Relaxed structures from a DFT study of one H2 molecule in amorphous Si4O5N2

They can include metastable forms, forms that only their symmetry keeps from distorting, and reference structures, such as a clean host or a free molecule. Many lattices were held, and may come from another functional. Learned potentials proposed many of the starting structures, and made any amorphous part.

A cell of the film with one added H2 (2 H, 20 N, 50 O and 40 Si atoms), relaxed in r2SCAN+rVV10:
112
Lattice="11.5754 -0.0399 0.2041 -0.0436 11.2367 -0.0769 0.205 -0.0752 11.602" pbc="T T T"
N 1.149 5.135 0.276
O 4.813 6.016 0.339
Si 11.484 6.279 0.259
O 3.185 8.76 0.272
O 0.661 7.747 0.387
O 8.954 7.994 0.441
O 8.934 1.246 0.526
Si 10.394 0.541 0.693
O 6.295 0.981 0.994
Si 1.975 8.295 1.226
O 6.074 8.761 1.373
N 10.295 5.961 1.533
Si 2.425 0.086 1.768
Si 4.162 6.006 1.832
Si 1.829 5.391 1.903
Si 9.468 7.473 1.889
O 11.118 3.136 2.018
N 2.665 6.896 1.959
N 1.494 9.801 2.002
O 3.962 11.076 2.034
N 3.269 4.47 2.175
N 10.983 0.368 2.309
Si 5.312 0.808 2.281
N 1.917 1.644 2.443
O 10.499 8.676 2.41
Si 10.711 4.64 2.605
Si 0.189 1.885 2.669
O 4.667 2.234 2.72
Si 6.43 7.846 2.664
Si 11.449 9.977 2.732
O 5.362 6.605 2.753
N 8.1 7.319 2.9
Si 3.188 2.884 2.954
N 0.618 5.294 3.107
O 6.197 0.115 3.425
O 9.651 4.292 3.812
N 6.504 8.736 4.155
O 11.554 10.087 4.348
N 11.428 2.336 4.512
Si 8.049 8.013 4.489
N 2.747 3.071 4.609
O 9.095 9.22 4.619
Si 6.237 10.347 4.609
Si 0.553 5.827 4.737
O 8.669 1.97 4.8
Si 9.866 3.071 4.882
Si 1.128 2.994 5.267
O 10.629 6.478 5.293
Si 10.326 9.938 5.361
N 1.359 7.115 5.52
O 4.949 10.434 5.58
O 7.383 11.01 5.558
O 0.706 4.516 5.673
H 4.928 7.023 5.692
O 8.107 6.985 5.729
O 9.989 0.119 6.042
Si 8.548 0.85 5.996
O 4.564 1.711 6.128
H 4.878 6.392 6.089
Si 3.32 2.722 6.206
O 9.834 3.557 6.44
Si 11.335 7.482 6.393
O 10.71 8.945 6.549
N 1.703 2.28 6.726
Si 4.82 0.291 6.835
O 3.792 3.873 7.25
Si 1.877 7.211 7.155
O 2.597 8.64 7.2
Si 7.994 6.656 7.303
N 8.426 1.543 7.552
O 7.192 5.274 7.558
O 3.458 11.079 7.554
O 2.795 6.117 7.827
N 0.271 7.247 7.81
O 6.016 0.393 7.923
Si 9.561 2.813 7.878
O 7.12 7.866 7.899
O 9.391 6.566 8.121
Si 3.432 9.586 8.146
Si 1.033 2.433 8.3
O 4.953 9.073 8.326
O 10.98 2.312 8.449
O 6.326 2.938 8.446
Si 2.994 4.647 8.43
Si 7.027 1.475 8.543
Si 7.22 4.237 8.807
Si 5.891 7.923 8.919
O 8.788 3.768 8.957
N 1.549 3.906 9.045
Si 10.552 7.188 9.113
O 1.628 1.217 9.227
O 5.033 6.592 9.176
O 2.792 9.639 9.603
O 9.868 8.58 9.671
N 3.68 4.648 10.016
O 7.377 1.241 10.107
O 6.575 4.828 10.171
Si 5.09 5.498 10.391
O 10.993 6.282 10.403
O 6.514 8.1 10.402
Si 2.181 4.092 10.684
Si 1.703 1.254 10.845
Si 3.521 10.02 10.982
O 5.143 10.232 11
Si 9.333 9.211 11.079
N 7.871 10.139 11.261
O 2.372 2.642 11.352
O 11.716 1.287 11.486
Si 6.403 9.287 11.468
N 2.638 0.082 11.64
Si 7.724 0.6 11.55
O 10.501 10.206 11.596

A cell of the film with one added H2 (2 H, 20 N, 50 O and 40 Si atoms), relaxed in r2SCAN+rVV10:
112
Lattice="11.5754 -0.0399 0.2041 -0.0436 11.2367 -0.0769 0.205 -0.0752 11.602" pbc="T T T"
N 1.142 5.135 0.272
O 4.804 6.017 0.339
Si 11.477 6.278 0.257
O 3.178 8.759 0.272
O 0.654 7.747 0.386
O 8.947 7.992 0.439
O 8.928 1.245 0.525
Si 10.387 0.541 0.69
O 6.287 0.98 0.993
H 7.357 4.284 1.214
Si 1.967 8.293 1.226
O 6.066 8.755 1.373
N 10.288 5.96 1.53
Si 2.416 0.085 1.765
Si 4.154 6.003 1.831
H 7.349 4.118 1.942
Si 1.821 5.389 1.9
Si 9.459 7.471 1.887
O 11.108 3.135 2.015
N 2.657 6.893 1.958
N 1.485 9.8 2
O 3.953 11.074 2.03
N 3.261 4.467 2.173
N 10.976 0.367 2.307
Si 5.304 0.805 2.28
N 1.908 1.643 2.44
O 10.489 8.676 2.409
Si 10.699 4.638 2.601
Si 0.18 1.885 2.666
O 4.658 2.23 2.722
Si 6.422 7.84 2.666
Si 11.44 9.976 2.729
O 5.352 6.6 2.756
N 8.094 7.315 2.9
Si 3.18 2.882 2.952
N 0.608 5.292 3.103
O 6.187 0.108 3.423
O 9.641 4.292 3.81
N 6.497 8.73 4.157
O 11.545 10.088 4.346
N 11.418 2.336 4.508
Si 8.042 8.008 4.489
N 2.738 3.07 4.606
O 9.089 9.213 4.625
Si 6.229 10.341 4.607
Si 0.543 5.827 4.732
O 8.658 1.971 4.796
Si 9.857 3.07 4.88
Si 1.119 2.994 5.264
O 10.622 6.481 5.291
Si 10.319 9.937 5.361
N 1.353 7.115 5.515
O 4.942 10.426 5.58
O 7.375 11.008 5.554
O 0.696 4.517 5.67
O 8.097 6.976 5.727
O 9.98 0.119 6.038
Si 8.538 0.85 5.993
O 4.553 1.701 6.115
Si 3.31 2.713 6.202
O 9.826 3.555 6.439
Si 11.332 7.484 6.391
O 10.71 8.948 6.551
N 1.691 2.277 6.721
Si 4.812 0.286 6.831
Si 1.874 7.205 7.149
O 2.598 8.632 7.2
O 3.79 3.852 7.255
Si 7.988 6.652 7.302
N 8.416 1.542 7.549
O 7.184 5.272 7.56
O 3.45 11.075 7.552
O 2.805 6.105 7.795
N 0.269 7.243 7.808
O 6.007 0.393 7.92
Si 9.552 2.812 7.877
O 7.109 7.861 7.893
O 9.386 6.567 8.118
Si 3.428 9.583 8.146
Si 1.024 2.434 8.296
O 4.95 9.075 8.329
O 10.972 2.312 8.448
O 6.317 2.936 8.448
Si 2.991 4.642 8.422
Si 7.019 1.473 8.542
Si 7.212 4.234 8.808
Si 5.888 7.925 8.921
O 8.779 3.766 8.957
N 1.542 3.909 9.038
Si 10.548 7.187 9.111
O 1.621 1.218 9.223
O 5.025 6.596 9.179
O 2.786 9.636 9.602
O 9.863 8.579 9.67
N 3.672 4.65 10.011
O 7.372 1.238 10.106
O 6.566 4.826 10.173
Si 5.081 5.498 10.39
O 10.986 6.281 10.401
O 6.516 8.1 10.401
Si 2.173 4.094 10.679
Si 1.696 1.254 10.841
Si 3.514 10.019 10.981
O 5.137 10.227 11
Si 9.327 9.21 11.078
O 2.365 2.643 11.346
N 7.865 10.139 11.264
O 11.708 1.286 11.481
Si 6.398 9.284 11.47
N 2.63 0.081 11.637
Si 7.717 0.599 11.551
O 10.496 10.205 11.594

A cell of the film with one added H2 (2 H, 20 N, 50 O and 40 Si atoms), relaxed in r2SCAN+rVV10:
112
Lattice="11.5754 -0.0399 0.2041 -0.0436 11.2367 -0.0769 0.205 -0.0752 11.602" pbc="T T T"
N 1.137 5.14 0.272
O 4.798 6.021 0.339
Si 11.471 6.283 0.256
O 3.173 8.764 0.272
O 0.648 7.752 0.385
O 8.944 7.998 0.438
O 8.923 1.251 0.521
Si 10.383 0.547 0.689
O 6.285 0.982 0.995
Si 1.961 8.299 1.225
O 6.064 8.763 1.372
N 10.283 5.965 1.529
Si 2.411 0.091 1.765
Si 4.148 6.01 1.831
Si 1.816 5.394 1.9
Si 9.455 7.476 1.887
O 11.105 3.14 2.014
N 2.651 6.899 1.958
N 1.48 9.806 1.999
O 3.948 11.078 2.031
N 3.256 4.474 2.173
N 10.97 0.373 2.306
Si 5.299 0.809 2.28
N 1.904 1.648 2.439
O 10.485 8.681 2.409
Si 10.697 4.643 2.602
Si 0.176 1.89 2.666
O 4.654 2.236 2.716
Si 6.418 7.847 2.664
Si 11.435 9.982 2.729
O 5.347 6.609 2.753
N 8.089 7.319 2.898
Si 3.176 2.889 2.952
N 0.604 5.297 3.103
O 6.18 0.115 3.426
O 9.636 4.295 3.807
N 6.494 8.736 4.155
O 11.54 10.094 4.346
N 11.414 2.341 4.508
Si 8.038 8.012 4.488
N 2.734 3.076 4.605
H 6.331 3.847 4.595
O 9.086 9.216 4.626
Si 6.224 10.345 4.609
Si 0.539 5.832 4.732
O 8.658 1.971 4.795
Si 9.851 3.075 4.878
H 6.181 4.372 5.104
Si 1.115 3 5.263
O 10.617 6.486 5.292
Si 10.315 9.941 5.362
N 1.349 7.12 5.514
O 4.939 10.426 5.583
O 7.371 11.012 5.555
O 0.691 4.522 5.67
O 8.09 6.98 5.726
O 9.976 0.121 6.043
Si 8.534 0.853 5.994
O 4.545 1.7 6.111
Si 3.308 2.718 6.199
O 9.818 3.562 6.436
Si 11.328 7.488 6.391
O 10.708 8.952 6.552
N 1.689 2.284 6.72
Si 4.805 0.288 6.831
Si 1.872 7.207 7.147
O 2.597 8.634 7.2
O 3.79 3.853 7.255
Si 7.984 6.66 7.302
N 8.412 1.548 7.549
O 7.179 5.281 7.561
O 3.444 11.079 7.553
O 2.804 6.106 7.788
N 0.267 7.246 7.808
O 6 0.4 7.92
Si 9.547 2.818 7.875
O 7.105 7.869 7.892
O 9.383 6.574 8.116
Si 3.423 9.587 8.147
Si 1.02 2.439 8.294
O 4.947 9.083 8.331
O 10.967 2.32 8.445
O 6.313 2.943 8.447
Si 2.988 4.645 8.42
Si 7.013 1.48 8.541
Si 7.207 4.242 8.808
Si 5.883 7.931 8.921
O 8.775 3.774 8.954
N 1.538 3.914 9.037
Si 10.546 7.192 9.11
O 1.615 1.223 9.222
O 5.018 6.605 9.179
O 2.78 9.639 9.603
O 9.861 8.584 9.669
N 3.667 4.657 10.01
O 7.363 1.244 10.105
O 6.561 4.835 10.171
Si 5.076 5.506 10.39
O 10.981 6.285 10.4
O 6.513 8.104 10.401
Si 2.169 4.099 10.677
Si 1.692 1.26 10.84
Si 3.51 10.023 10.981
O 5.133 10.232 11
Si 9.324 9.215 11.077
O 2.362 2.648 11.344
N 7.862 10.144 11.26
Si 7.713 0.604 11.548
O 11.705 1.292 11.483
Si 6.395 9.29 11.469
N 2.627 0.087 11.636
O 10.492 10.211 11.593

A cell of the film with one added H2 (2 H, 20 N, 50 O and 40 Si atoms), relaxed in r2SCAN+rVV10:
112
Lattice="11.5754 -0.0399 0.2041 -0.0436 11.2367 -0.0769 0.205 -0.0752 11.602" pbc="T T T"
N 1.147 5.139 0.27
O 4.8 6.025 0.338
Si 11.481 6.282 0.254
O 3.185 8.766 0.284
O 0.656 7.752 0.385
O 8.951 7.997 0.432
O 8.931 1.254 0.517
Si 10.392 0.551 0.681
O 6.296 0.971 1.007
Si 1.966 8.3 1.228
O 6.077 8.764 1.376
N 10.29 5.966 1.526
Si 2.413 0.094 1.763
Si 4.154 6.012 1.832
Si 1.824 5.395 1.898
Si 9.461 7.476 1.882
O 11.104 3.146 2.012
N 2.656 6.9 1.961
N 1.478 9.809 1.995
O 3.949 11.078 2.032
N 3.263 4.474 2.172
N 10.975 0.38 2.299
Si 5.302 0.804 2.288
N 1.906 1.657 2.427
O 10.482 8.687 2.403
Si 10.703 4.648 2.603
Si 0.18 1.895 2.66
O 4.658 2.233 2.718
Si 6.428 7.845 2.666
Si 11.433 9.987 2.719
O 5.356 6.608 2.752
Si 3.18 2.887 2.949
N 8.098 7.315 2.897
N 0.611 5.301 3.101
O 6.171 0.108 3.441
O 9.647 4.304 3.815
N 6.507 8.73 4.158
O 11.527 10.099 4.333
N 11.422 2.345 4.505
Si 8.047 7.997 4.492
N 2.741 3.076 4.604
Si 6.24 10.337 4.619
Si 0.551 5.84 4.729
O 9.093 9.199 4.651
H 2.767 10.881 4.715
O 8.664 1.981 4.803
Si 9.862 3.081 4.883
H 2.096 11.154 4.893
Si 1.122 3.005 5.26
O 10.636 6.507 5.289
Si 10.321 9.944 5.366
N 1.372 7.123 5.51
O 4.97 10.4 5.614
O 7.388 11.014 5.555
O 0.696 4.527 5.666
O 8.095 6.958 5.723
O 9.985 0.126 6.045
Si 8.544 0.86 5.999
O 4.549 1.68 6.102
Si 3.312 2.7 6.196
O 9.832 3.565 6.443
Si 11.356 7.502 6.39
O 10.749 8.971 6.557
N 1.689 2.282 6.717
Si 4.819 0.28 6.843
Si 1.896 7.198 7.144
O 2.633 8.618 7.204
O 3.803 3.822 7.262
Si 8 6.651 7.302
N 8.422 1.551 7.556
O 7.194 5.275 7.567
O 3.462 11.073 7.572
O 2.824 6.084 7.767
N 0.291 7.247 7.806
O 6.016 0.403 7.926
Si 9.557 2.821 7.881
O 7.126 7.863 7.896
O 9.404 6.572 8.109
Si 3.446 9.577 8.157
Si 1.027 2.437 8.294
O 4.974 9.086 8.343
Si 3.003 4.63 8.416
Si 7.024 1.483 8.549
O 10.975 2.317 8.452
O 6.323 2.945 8.455
Si 7.219 4.242 8.817
Si 5.904 7.927 8.926
O 8.786 3.772 8.965
N 1.548 3.91 9.035
Si 10.565 7.191 9.105
O 1.626 1.219 9.218
O 5.029 6.607 9.18
O 2.794 9.62 9.609
O 9.877 8.582 9.666
N 3.678 4.655 10.007
O 7.366 1.247 10.114
O 6.57 4.838 10.177
Si 5.084 5.507 10.39
O 10.997 6.283 10.396
O 6.532 8.096 10.408
Si 2.179 4.099 10.675
Si 1.703 1.259 10.836
Si 3.52 10.019 10.986
O 5.144 10.226 11.002
Si 9.335 9.214 11.072
O 2.373 2.647 11.339
N 7.872 10.143 11.258
O 11.715 1.296 11.476
Si 6.407 9.287 11.47
N 2.635 0.085 11.633
Si 7.72 0.602 11.553
O 10.501 10.214 11.587

A cell of the film with one added H2 (2 H, 20 N, 50 O and 40 Si atoms), relaxed in r2SCAN+rVV10:
112
Lattice="11.5754 -0.0399 0.2041 -0.0436 11.2367 -0.0769 0.205 -0.0752 11.602" pbc="T T T"
Si 11.477 6.252 0.245
N 1.144 5.11 0.26
O 4.805 5.981 0.323
O 3.18 8.73 0.257
O 0.657 7.72 0.376
O 8.945 7.96 0.425
O 8.928 1.204 0.517
Si 10.387 0.497 0.684
O 6.288 0.952 0.978
Si 1.971 8.264 1.213
O 6.066 8.725 1.357
N 10.292 5.937 1.522
Si 2.42 0.055 1.752
Si 4.156 5.972 1.816
Si 1.823 5.362 1.886
N 2.661 6.865 1.945
Si 9.461 7.443 1.875
O 11.117 3.104 2.005
N 1.489 9.772 1.988
O 3.957 11.044 2.017
N 3.262 4.438 2.159
N 10.976 0.334 2.301
Si 5.306 0.777 2.266
N 1.911 1.611 2.428
O 10.491 8.648 2.396
Si 10.705 4.61 2.587
Si 6.423 7.811 2.65
Si 0.184 1.851 2.656
O 4.66 2.202 2.707
O 5.357 6.567 2.737
Si 11.444 9.944 2.721
Si 3.18 2.853 2.94
N 8.094 7.287 2.885
N 0.612 5.262 3.09
O 6.189 0.08 3.408
O 9.642 4.259 3.789
N 6.495 8.701 4.141
O 11.55 10.05 4.337
N 11.419 2.304 4.496
Si 8.041 7.983 4.473
N 2.737 3.039 4.593
O 9.087 9.191 4.601
Si 6.226 10.311 4.592
Si 0.544 5.797 4.718
O 8.659 1.936 4.776
Si 9.855 3.037 4.858
Si 1.118 2.965 5.251
O 10.62 6.448 5.273
Si 10.317 9.907 5.345
N 1.349 7.088 5.5
O 7.373 10.975 5.541
O 4.939 10.398 5.564
O 0.697 4.487 5.657
O 8.101 6.957 5.713
O 9.98 0.089 6.022
Si 8.536 0.817 5.974
O 4.552 1.672 6.104
Si 3.308 2.683 6.19
O 9.822 3.526 6.415
Si 11.326 7.453 6.373
O 10.696 8.913 6.535
N 1.689 2.248 6.709
Si 4.809 0.255 6.817
Si 1.867 7.176 7.135
O 3.786 3.822 7.242
O 2.59 8.604 7.19
Si 7.982 6.627 7.286
N 8.413 1.51 7.53
O 7.169 5.248 7.528
O 3.446 11.047 7.537
O 2.797 6.075 7.779
N 0.261 7.213 7.79
O 6.005 0.359 7.907
Si 9.546 2.782 7.85
O 7.102 7.834 7.877
O 9.376 6.535 8.11
Si 3.422 9.555 8.133
Si 1.017 2.406 8.282
O 4.945 9.049 8.315
O 10.964 2.285 8.427
O 6.309 2.901 8.423
Si 2.984 4.613 8.407
Si 7.017 1.441 8.525
Si 7.196 4.207 8.774
O 8.764 3.745 8.914
Si 5.881 7.898 8.907
N 1.534 3.881 9.024
Si 10.542 7.164 9.095
O 1.613 1.19 9.21
O 5.012 6.574 9.166
O 2.782 9.61 9.59
O 9.854 8.555 9.65
N 3.665 4.622 9.995
O 7.374 1.211 10.089
O 6.557 4.799 10.141
Si 5.074 5.471 10.372
O 10.99 6.271 10.388
O 6.514 8.069 10.385
Si 2.166 4.066 10.664
Si 1.695 1.222 10.828
H 10.097 3.856 10.873
Si 3.515 9.99 10.967
O 5.138 10.199 10.985
Si 9.323 9.177 11.063
N 7.863 10.108 11.247
O 2.354 2.615 11.332
H 10.475 3.398 11.321
Si 7.717 0.568 11.534
O 11.71 1.239 11.477
Si 6.397 9.254 11.454
N 2.636 0.055 11.624
O 10.495 10.165 11.586

A cell of the film with one added H2 (2 H, 20 N, 50 O and 40 Si atoms), relaxed in r2SCAN+rVV10:
112
Lattice="11.5754 -0.0399 0.2041 -0.0436 11.2367 -0.0769 0.205 -0.0752 11.602" pbc="T T T"
N 2.418 0.203 0.061
N 1.131 5.177 0.302
Si 11.463 6.316 0.285
O 3.163 8.8 0.289
O 4.799 6.058 0.368
O 0.639 7.787 0.407
O 8.921 1.278 0.549
O 8.924 8.025 0.476
Si 10.378 0.569 0.718
O 6.279 1.02 1.016
Si 1.955 8.334 1.245
O 6.051 8.798 1.401
N 10.276 5.998 1.559
Si 2.407 0.126 1.791
Si 1.811 5.432 1.927
Si 4.143 6.047 1.857
Si 9.446 7.507 1.921
O 11.102 3.173 2.04
N 2.646 6.937 1.981
N 1.475 9.841 2.023
O 3.944 11.115 2.057
N 3.251 4.511 2.199
N 10.967 0.404 2.336
Si 5.295 0.847 2.303
O 10.481 8.709 2.438
N 1.899 1.683 2.468
Si 10.694 4.677 2.627
Si 0.171 1.923 2.694
O 4.649 2.273 2.74
Si 6.408 7.884 2.694
O 5.339 6.643 2.784
Si 11.431 10.011 2.758
N 8.078 7.354 2.931
Si 3.171 2.924 2.977
N 0.599 5.334 3.131
O 6.18 0.154 3.446
O 9.631 4.331 3.83
N 6.482 8.776 4.184
O 11.538 10.115 4.375
N 11.41 2.379 4.536
Si 8.026 8.053 4.516
N 2.733 3.111 4.632
O 9.073 9.261 4.64
Si 6.218 10.389 4.633
O 8.651 2.013 4.821
Si 0.532 5.868 4.761
Si 9.847 3.113 4.902
Si 1.113 3.036 5.289
O 10.606 6.511 5.319
Si 10.305 9.974 5.383
N 1.332 7.16 5.546
O 4.93 10.481 5.603
O 7.365 11.053 5.582
O 0.692 4.558 5.698
O 8.084 7.026 5.756
Si 8.532 0.892 6.017
O 9.973 0.16 6.053
O 4.551 1.758 6.154
Si 3.305 2.767 6.23
Si 11.307 7.517 6.42
O 9.811 3.608 6.457
O 10.674 8.976 6.574
N 1.688 2.327 6.749
Si 4.806 0.337 6.859
Si 1.854 7.258 7.179
O 2.567 8.691 7.224
O 3.777 3.915 7.277
Si 7.971 6.693 7.328
N 8.415 1.588 7.573
O 7.162 5.314 7.58
O 3.444 11.127 7.579
O 2.792 6.168 7.832
N 0.248 7.285 7.838
O 6.005 0.432 7.945
Si 9.542 2.868 7.896
O 7.098 7.904 7.924
O 9.37 6.594 8.141
Si 3.411 9.633 8.168
Si 1.022 2.495 8.322
O 4.93 9.112 8.349
O 10.967 2.389 8.47
O 6.309 2.974 8.473
Si 2.983 4.701 8.451
Si 7.017 1.514 8.567
H 10.812 10.536 8.719
H 10.79 0.038 8.844
Si 7.196 4.278 8.83
Si 5.871 7.967 8.947
O 8.765 3.816 8.977
N 1.534 3.968 9.065
Si 10.528 7.209 9.142
O 1.62 1.281 9.249
O 5.013 6.637 9.204
O 2.77 9.689 9.625
O 9.833 8.588 9.711
N 3.663 4.696 10.041
O 7.368 1.276 10.129
O 6.555 4.87 10.195
Si 5.073 5.543 10.418
O 10.973 6.303 10.428
O 6.495 8.141 10.428
Si 2.163 4.141 10.706
Si 1.686 1.299 10.867
Si 3.502 10.064 11.004
O 5.125 10.271 11.025
Si 9.308 9.239 11.114
N 7.851 10.175 11.29
O 2.346 2.69 11.377
O 11.697 1.311 11.504
Si 6.382 9.326 11.497
Si 7.71 0.636 11.575
O 10.48 10.228 11.636

A cell of the film with one added H2 (2 H, 20 N, 50 O and 40 Si atoms), relaxed in r2SCAN+rVV10:
112
Lattice="11.6314 -0.2561 0.1706 -0.2457 10.8403 -0.216 0.1691 -0.2202 11.2723" pbc="T T T"
Si 8.267 3.303 0.134
O 3.534 6.299 0.122
O 6.789 9.881 0.192
N 11.216 9.065 0.443
N 8.326 8.072 0.641
O 5.252 1.011 0.849
O 2.016 8.173 0.834
O 7.915 4.72 0.88
O 10.815 0.747 0.969
O 5.398 4.915 1.016
N 2.618 1.889 1.254
O 8.945 2.397 1.302
Si 9.834 8.466 1.319
Si 3.002 7.054 1.463
Si 0.614 8.663 1.491
Si 7.59 9.439 1.571
O 0.093 3.079 1.832
Si 4.087 1.353 1.931
Si 6.731 4.993 1.928
Si 10.363 1.9 1.973
N 10.856 7.414 2.212
Si 1.545 2.595 2.434
O 4.265 7.542 2.393
N 9.078 9.7 2.35
O 2.059 6.271 2.501
O 6.675 6.45 2.628
O 6.441 9.672 2.673
O 4.529 2.609 2.842
N 1.065 9.54 2.853
O 3.763 0.105 2.959
O 6.788 3.882 3.095
O 2.035 3.877 3.314
Si 5.335 6.904 3.437
N 1.405 1.36 3.611
N 10.175 1.367 3.582
Si 1.437 5.324 3.647
Si 2.336 -0.091 3.722
O 6.613 1.355 3.651
O 11.441 5.163 3.675
Si 10.669 6.6 3.697
Si 5.841 2.756 3.75
Si 9.606 -0.237 3.989
Si 6.719 -0.164 4.153
O 4.675 5.604 4.202
O 9.124 6.356 4.177
Si 0.331 9.394 4.425
Si 11.552 1.108 4.633
O 5.894 7.864 4.602
N 10.74 10.314 4.769
N 7.958 10.554 4.778
N 11.516 7.539 4.895
O 5.232 10.312 4.891
N 1.805 10.09 5.143
O 1.715 5.856 5.184
N 5.412 3.193 5.355
Si 5.381 4.934 5.521
O 6.872 5.551 5.524
Si 8.452 5.802 5.557
O 0.125 2.324 5.74
Si 5.282 8.889 5.669
O 9.112 4.363 5.87
Si 0.767 6.96 5.938
O 3.797 8.445 5.993
O 9.094 1.869 6.387
Si 8.196 0.548 6.502
Si 2.5 9.275 6.492
O 6.729 1.186 6.705
Si 5.413 2.118 6.713
O 8.769 6.817 6.784
O 4.625 5.371 6.884
O 1.495 8.062 6.865
O 6.137 9.012 7.015
O 4.238 1.039 7.06
Si 9.067 3.325 7.091
O 11.296 6.085 7.106
Si 11.547 1.997 7.515
N 8.314 10.465 7.699
O 11.146 0.429 7.832
Si 10.044 6.894 7.788
O 2.908 9.978 7.925
N 10.483 3.269 7.992
O 10.306 8.498 7.993
O 1.31 2.666 8.07
N 5.338 3.082 8.086
O 7.877 3.732 8.145
Si 9.931 10.097 8.236
Si 4.509 4.573 8.3
Si 6.857 9.715 8.289
Si 4.24 0.287 8.54
H 4.266 7.511 8.622
O 2.958 4.622 8.715
Si 6.592 3.529 9.148
O 9.819 5.871 9.067
H 3.726 7.5 9.138
N 5.885 -0.085 9.209
Si 1.652 3.804 9.188
O 7.401 8.47 9.207
Si 10.489 4.374 9.311
O 0.426 4.812 9.515
N 5.613 4.944 9.58
O 10.15 10.277 9.827
N 3.961 1.219 9.972
O 9.621 3.579 10.429
O 1.383 0.36 10.487
Si 5.678 1.093 10.529
N 6.981 2.439 10.475
O 1.922 2.995 10.539
Si 2.501 1.517 10.844
Si 7.257 8.163 10.778
Si 11.326 10.359 10.947
Si 5.25 5.712 11.049
O 6.081 7.105 11.071

A cell of the film with one added H2 (2 H, 20 N, 50 O and 40 Si atoms), relaxed in r2SCAN+rVV10:
112
Lattice="11.6314 -0.2561 0.1706 -0.2457 10.8403 -0.216 0.1691 -0.2202 11.2723" pbc="T T T"
Si 8.268 3.311 0.133
O 3.535 6.303 0.112
O 6.774 9.876 0.189
N 11.208 9.066 0.449
N 8.321 8.076 0.639
O 5.258 1.029 0.844
O 1.976 8.128 0.839
O 7.916 4.725 0.882
O 10.815 0.751 0.963
O 5.397 4.912 1.01
N 2.619 1.89 1.25
O 8.945 2.402 1.3
Si 9.824 8.469 1.322
Si 2.995 7.038 1.462
Si 0.597 8.654 1.5
Si 7.579 9.441 1.568
O 0.094 3.079 1.831
Si 4.088 1.355 1.927
Si 6.728 4.996 1.926
Si 10.363 1.902 1.97
N 10.839 7.416 2.222
N 9.067 9.706 2.347
Si 1.544 2.59 2.434
O 4.257 7.543 2.387
O 2.075 6.241 2.507
O 6.669 6.454 2.623
O 6.432 9.678 2.67
O 4.523 2.61 2.843
N 1.068 9.529 2.855
O 3.764 0.103 2.95
O 6.783 3.885 3.093
O 2.024 3.861 3.334
Si 5.329 6.909 3.433
N 1.403 1.348 3.604
N 10.176 1.366 3.579
Si 2.339 -0.099 3.719
O 6.608 1.359 3.652
Si 5.836 2.76 3.749
O 11.438 5.164 3.676
Si 1.433 5.312 3.655
Si 10.663 6.6 3.705
Si 9.603 -0.236 3.986
Si 6.714 -0.16 4.152
O 4.672 5.609 4.201
O 9.118 6.36 4.181
Si 0.332 9.391 4.427
Si 11.553 1.104 4.628
O 5.897 7.868 4.596
N 10.738 10.31 4.764
N 7.956 10.556 4.774
N 11.515 7.537 4.9
O 5.228 10.313 4.891
N 1.808 10.086 5.144
O 1.71 5.849 5.191
N 5.407 3.198 5.352
Si 5.374 4.939 5.52
O 6.867 5.554 5.53
Si 8.446 5.805 5.561
O 0.126 2.322 5.734
Si 5.283 8.889 5.668
O 9.11 4.367 5.867
Si 0.767 6.959 5.942
O 3.8 8.435 5.985
O 9.095 1.873 6.381
Si 8.197 0.553 6.496
Si 2.507 9.268 6.491
O 6.729 1.192 6.695
Si 5.412 2.12 6.708
O 8.766 6.818 6.788
O 4.614 5.374 6.883
O 1.499 8.059 6.868
O 6.135 9.02 7.015
O 4.236 1.042 7.056
Si 9.068 3.328 7.087
O 11.295 6.086 7.11
Si 11.549 2 7.509
N 8.319 10.471 7.692
O 11.15 0.432 7.829
Si 10.042 6.897 7.789
O 2.934 9.962 7.925
N 10.484 3.272 7.989
O 10.307 8.501 7.99
O 1.312 2.671 8.062
N 5.34 3.084 8.082
O 7.879 3.738 8.139
Si 9.934 10.101 8.232
Si 4.506 4.57 8.295
Si 6.861 9.726 8.284
Si 4.25 0.291 8.536
O 2.958 4.625 8.718
Si 6.595 3.537 9.141
O 9.818 5.875 9.069
N 5.899 -0.061 9.197
Si 1.65 3.804 9.185
O 7.403 8.481 9.204
Si 10.49 4.377 9.308
O 0.426 4.814 9.513
N 5.609 4.949 9.572
O 10.154 10.277 9.823
N 3.963 1.225 9.966
O 9.622 3.584 10.427
O 1.389 0.349 10.489
Si 5.681 1.109 10.522
N 6.983 2.451 10.471
O 1.913 2.988 10.533
H 3.658 9.036 10.596
Si 2.502 1.514 10.841
Si 7.257 8.163 10.772
H 4.342 9.18 10.855
Si 11.327 10.357 10.947
Si 5.25 5.71 11.045
O 6.09 7.097 11.059
